Relaxed surfaces of Hf11N12 (P-3m1)

Miller indices refer to the conventional cell with roughly a = 3.2 Å, c = 29.2 Å. A slab's termination, or an adsorbate's site, needn't be the most stable one. Unless it was free, the lattice is the bulk crystal's, which may come from another functional.

A (0001) slab (11 Hf and 12 N atoms), relaxed in r2SCAN:
23
Lattice="3.2591 0 0 -1.6295 2.8224 0 0 0 42.5956" pbc="T T F"
N 0 1.882 7.424
Hf 1.63 0.941 8.147
N 0 0 9.815
Hf 0 1.882 10.988
N 1.63 0.941 12.268
Hf 0 0 13.592
N 0 1.882 14.875
Hf 1.63 0.941 16.154
N 0 0 17.438
Hf 0 1.882 18.724
N 1.63 0.941 20.015
Hf 0 0 21.298
N 0 1.882 22.581
Hf 1.63 0.941 23.872
N 0 0 25.157
Hf 0 1.882 26.442
N 1.63 0.941 27.721
Hf 0 0 29.003
N 0 1.882 30.328
Hf 1.63 0.941 31.608
N 0 0 32.78
Hf 0 1.882 34.449
N 1.63 0.941 35.172

A (01-13) slab (44 Hf and 48 N atoms), relaxed in r2SCAN:
92
Lattice="3.2591 0 0 -1.6295 30.5746 0 0 0 25.3639" pbc="T T F"
N 1.63 14.98 7.36
Hf 1.63 9.871 7.747
N 0 11.231 7.841
N 0 20.332 7.803
Hf 0 26.959 7.841
N 1.63 3.339 7.852
Hf 1.63 13.062 8.07
N 1.63 28.397 8.127
Hf 0 4.516 8.242
Hf 1.63 21.48 8.234
Hf 0 15.789 8.331
N 1.63 6.116 8.741
N 0 23.108 8.745
Hf 0 29.776 8.851
N 1.63 17.707 8.996
N 0 13.682 9.077
N 0 0.733 9.237
Hf 0 7.54 9.212
Hf 1.63 24.53 9.161
Hf 0 18.979 9.362
Hf 1.63 2.202 9.572
N 1.63 9.135 9.759
N 0 26.055 9.787
N 1.63 20.791 10.214
N 0 3.794 10.257
Hf 1.63 27.564 10.33
Hf 0 10.632 10.385
N 0 15.839 10.398
Hf 1.63 5.361 10.854
Hf 0 22.336 10.863
N 0 29.107 10.863
N 1.63 11.974 10.957
Hf 0 13.781 11.161
N 0 6.823 11.347
Hf 1.63 16.691 11.252
N 1.63 23.821 11.307
Hf 0 0.028 11.425
N 0 18.612 11.63
N 1.63 1.56 11.785
Hf 1.63 8.337 11.851
Hf 0 25.294 11.853
N 1.63 14.568 12.055
Hf 1.63 19.908 12.232
Hf 0 3.014 12.4
N 0 9.916 12.45
N 1.63 26.81 12.456
N 1.63 4.547 12.908
N 0 21.44 12.914
Hf 0 28.342 12.963
Hf 1.63 11.448 13.132
N 1.63 16.788 13.309
Hf 0 6.062 13.511
Hf 1.63 23.019 13.513
N 1.63 29.796 13.579
N 0 12.745 13.733
Hf 1.63 0.754 13.939
N 0 24.534 14.017
N 1.63 7.535 14.056
Hf 1.63 14.666 14.112
Hf 0 17.576 14.203
N 1.63 19.383 14.407
N 0 2.249 14.501
Hf 0 9.02 14.501
Hf 1.63 25.995 14.51
Hf 1.63 3.792 15.034
N 0 15.517 14.966
Hf 0 20.724 14.979
N 1.63 10.565 15.15
N 0 27.562 15.107
N 0 5.302 15.577
N 1.63 22.221 15.605
Hf 1.63 29.155 15.791
Hf 0 12.377 16.002
N 1.63 0.048 16.127
Hf 1.63 6.826 16.203
Hf 0 23.816 16.152
N 0 17.674 16.287
N 1.63 13.649 16.368
Hf 0 1.58 16.513
N 0 8.248 16.619
N 1.63 25.24 16.623
Hf 0 15.567 17.033
Hf 1.63 9.876 17.13
Hf 0 26.84 17.122
N 1.63 2.959 17.237
Hf 1.63 18.294 17.294
Hf 0 4.397 17.523
N 0 20.125 17.523
N 1.63 28.018 17.511
N 0 11.024 17.561
Hf 1.63 21.485 17.617
N 1.63 16.376 18.004

A (01-13) slab (44 Hf and 48 N atoms), relaxed in r2SCAN:
92
Lattice="3.2591 0 0 -1.6295 30.5746 0 0 0 27.4636" pbc="T T F"
N 1.63 1.85 7.902
Hf 1.63 8.457 7.853
N 0 9.908 8.09
Hf 0 3.044 8.261
N 1.63 16.544 8.409
N 1.63 4.664 8.734
Hf 1.63 11.32 8.77
N 0 12.835 8.997
Hf 0 6.073 9.198
Hf 1.63 14.592 9.166
Hf 0 17.35 9.366
Hf 1.63 0.866 9.7
N 1.63 7.625 9.81
N 0 24.872 9.935
N 0 15.318 10.12
N 1.63 19.442 10.105
N 0 2.368 10.289
Hf 0 9.172 10.33
Hf 1.63 26.062 10.342
Hf 0 20.61 10.727
N 1.63 10.719 10.843
N 0 27.653 10.806
Hf 1.63 3.92 10.889
N 0 5.413 11.347
Hf 0 12.201 11.299
N 1.63 22.252 11.319
Hf 1.63 29.121 11.256
N 0 17.459 11.437
Hf 0 23.751 11.633
N 1.63 0.076 11.869
Hf 1.63 6.893 11.874
N 1.63 13.562 11.913
Hf 0 15.376 12.178
Hf 1.63 18.271 12.331
N 1.63 25.289 12.347
Hf 0 1.561 12.382
N 0 8.405 12.458
N 0 20.132 12.74
Hf 0 26.891 12.934
N 1.63 3.072 12.977
Hf 1.63 9.946 12.963
N 1.63 16.153 13.076
Hf 1.63 21.522 13.441
N 1.63 28.38 13.405
Hf 0 4.629 13.516
N 0 11.472 13.541
N 0 23.01 13.923
Hf 0 29.854 13.948
Hf 1.63 12.96 14.023
N 1.63 6.103 14.059
N 1.63 18.33 14.388
N 0 0.836 14.487
Hf 0 7.592 14.53
Hf 1.63 24.537 14.5
N 0 14.351 14.724
N 0 26.078 15.005
Hf 1.63 2.347 15.081
N 1.63 9.194 15.116
Hf 1.63 16.212 15.132
Hf 0 19.106 15.286
N 0 3.833 15.595
N 1.63 20.921 15.551
Hf 1.63 27.59 15.589
Hf 0 10.732 15.831
N 0 17.024 16.026
N 1.63 12.23 16.144
N 0 29.07 16.116
Hf 1.63 5.362 16.207
Hf 0 22.281 16.165
N 1.63 23.764 16.62
Hf 1.63 30.563 16.574
N 0 6.83 16.657
Hf 0 13.872 16.736
Hf 1.63 8.421 17.122
Hf 0 25.31 17.133
N 1.63 1.54 17.175
N 0 19.164 17.344
N 1.63 15.041 17.359
N 0 9.61 17.529
N 1.63 26.858 17.654
Hf 0 3.043 17.763
Hf 0 17.133 18.097
Hf 1.63 19.891 18.298
Hf 0 28.41 18.266
N 0 21.648 18.467
Hf 1.63 23.162 18.694
N 1.63 29.819 18.729
N 1.63 17.939 19.055
Hf 1.63 0.864 19.203
N 0 24.575 19.373
N 0 2.058 19.562
Hf 1.63 26.026 19.61

A (01-12) slab (44 Hf and 48 N atoms), relaxed in r2SCAN with the first 35 atoms held:
92
Lattice="3.2591 0 0 0 29.9162 0 0 0 26.233" pbc="T T F"
Hf 0 28.097 11.047
Hf 1.63 22.879 11.091
Hf 0 17.332 11.199
N 1.63 10.115 11.628
N 0 4.857 11.68
N 0 14.97 11.653
N 1.63 29.542 11.727
N 1.63 19.166 11.805
N 0 24.313 11.774
Hf 0 11.552 12.31
Hf 0 1.065 12.409
Hf 1.63 6.298 12.361
Hf 0 20.495 12.507
Hf 1.63 25.749 12.456
N 0 7.733 13.043
N 1.63 12.88 13.013
N 1.63 2.504 13.09
N 0 27.19 13.137
N 0 17.076 13.164
N 1.63 21.931 13.19
Hf 0 14.714 13.618
Hf 1.63 9.168 13.726
Hf 0 3.949 13.771
Hf 1.63 28.63 13.818
Hf 0 23.411 13.863
Hf 1.63 17.865 13.971
N 0 10.648 14.399
N 1.63 15.503 14.425
N 0 0.159 14.499
N 1.63 5.389 14.452
N 1.63 24.846 14.545
N 0 19.699 14.576
Hf 0 6.83 15.133
Hf 1.63 12.084 15.081
Hf 1.63 1.598 15.18
N 0 15.706 7.565
N 1.63 12.459 7.724
N 0 7.024 7.834
N 1.63 1.726 7.88
Hf 0 13.667 8.041
Hf 1.63 8.153 8.325
Hf 1.63 16.691 8.304
Hf 0 2.839 8.365
Hf 1.63 27.592 8.487
Hf 0 22.352 8.573
N 1.63 4.393 9.04
N 0 9.701 8.985
N 1.63 23.755 8.998
N 0 28.987 8.977
N 0 18.566 9.07
Hf 1.63 11.223 9.333
Hf 0 5.796 9.494
Hf 1.63 0.492 9.56
Hf 1.63 19.768 9.655
Hf 0 25.138 9.679
N 0 12.478 10.206
N 0 2.009 10.325
N 1.63 7.268 10.269
N 1.63 16.454 10.272
N 1.63 26.652 10.397
N 0 21.378 10.458
Hf 1.63 14.226 10.81
Hf 0 8.732 11.019
Hf 1.63 3.459 11.08
Hf 0 26.244 15.146
Hf 1.63 20.897 15.284
N 0 13.3 15.664
N 0 3.03 15.833
N 1.63 8.285 15.779
N 1.63 27.699 15.9
N 1.63 17.755 15.966
N 0 22.425 15.96
Hf 1.63 4.514 16.552
Hf 0 9.743 16.557
Hf 1.63 15.656 16.74
Hf 1.63 23.952 16.735
Hf 0 29.205 16.665
N 1.63 11.101 17.045
Hf 0 18.413 16.96
N 1.63 0.712 17.234
N 0 5.899 17.207
N 0 25.331 17.192
N 1.63 20.125 17.37
N 0 16.503 17.632
Hf 1.63 7.296 17.693
Hf 0 12.851 17.673
Hf 0 2.097 17.757
Hf 1.63 26.876 17.866
Hf 0 21.617 17.959
N 1.63 13.935 18.068
N 1.63 22.785 18.414
N 0 27.989 18.353

A (01-11) slab (44 Hf and 48 N atoms), relaxed in r2SCAN with the first 40 atoms held:
92
Lattice="3.2591 0 0 -1.6295 29.514 0 0 0 28.309" pbc="T T F"
Hf 0 19.334 11.863
N 1.63 28.415 11.936
Hf 1.63 7.943 12.013
N 0 15.869 12.196
Hf 1.63 24.57 12.306
N 1.63 4.113 12.381
Hf 0 13.475 12.426
Hf 1.63 0.27 12.75
N 1.63 20.7 12.677
N 0 9.353 12.822
Hf 1.63 16.579 13.073
N 0 25.941 13.119
Hf 0 5.484 13.194
N 1.63 14.184 13.303
Hf 0 22.111 13.487
N 0 1.638 13.563
Hf 1.63 10.72 13.636
N 0 18.348 13.848
Hf 1.63 27.311 13.933
N 1.63 6.849 14.008
N 1.63 23.475 14.301
Hf 1.63 3.013 14.376
N 0 11.976 14.461
Hf 1.63 19.604 14.673
N 0 28.685 14.746
Hf 0 8.213 14.822
N 1.63 16.139 15.006
Hf 0 24.84 15.115
N 0 4.383 15.19
Hf 1.63 13.745 15.236
N 0 20.97 15.487
Hf 0 0.54 15.559
N 1.63 9.623 15.632
Hf 0 16.849 15.883
N 1.63 26.211 15.928
Hf 1.63 5.754 16.003
N 0 14.454 16.113
Hf 1.63 22.381 16.296
N 1.63 1.908 16.373
Hf 0 10.989 16.446
N 0 25.674 7.885
Hf 0 21.492 8.169
Hf 1.63 26.773 8.474
N 0 17.648 8.654
N 1.63 22.856 8.769
N 0 11.814 9.098
Hf 1.63 18.766 9.065
N 0 28.274 9.214
Hf 0 24.27 9.394
Hf 1.63 12.837 9.596
N 1.63 14.882 9.846
N 0 20.448 9.946
Hf 0 0.009 10.103
Hf 0 16.166 10.144
N 1.63 25.709 10.325
N 1.63 9.165 10.352
Hf 1.63 5.267 10.581
Hf 0 10.336 10.624
N 1.63 1.405 10.759
Hf 1.63 21.831 10.797
N 1.63 18.029 11.114
Hf 0 27.098 11.194
N 0 6.553 11.263
Hf 0 2.712 11.534
N 0 23.249 11.48
N 1.63 11.931 11.582
N 1.63 18.393 16.727
N 0 7.075 16.829
Hf 0 27.611 16.775
N 0 23.771 17.046
Hf 0 3.226 17.115
N 1.63 12.294 17.195
Hf 1.63 8.493 17.512
N 1.63 28.919 17.55
Hf 0 19.988 17.685
Hf 1.63 25.057 17.728
N 1.63 4.615 17.984
N 1.63 21.159 17.957
Hf 1.63 0.801 18.206
Hf 0 14.158 18.165
N 0 9.876 18.363
N 1.63 15.442 18.463
Hf 1.63 17.487 18.713
Hf 0 6.054 18.915
N 0 2.05 19.095
Hf 1.63 11.558 19.244
N 0 18.509 19.211
N 1.63 7.468 19.54
N 0 12.676 19.655
Hf 1.63 3.551 19.835
Hf 0 8.832 20.14
N 0 4.65 20.424
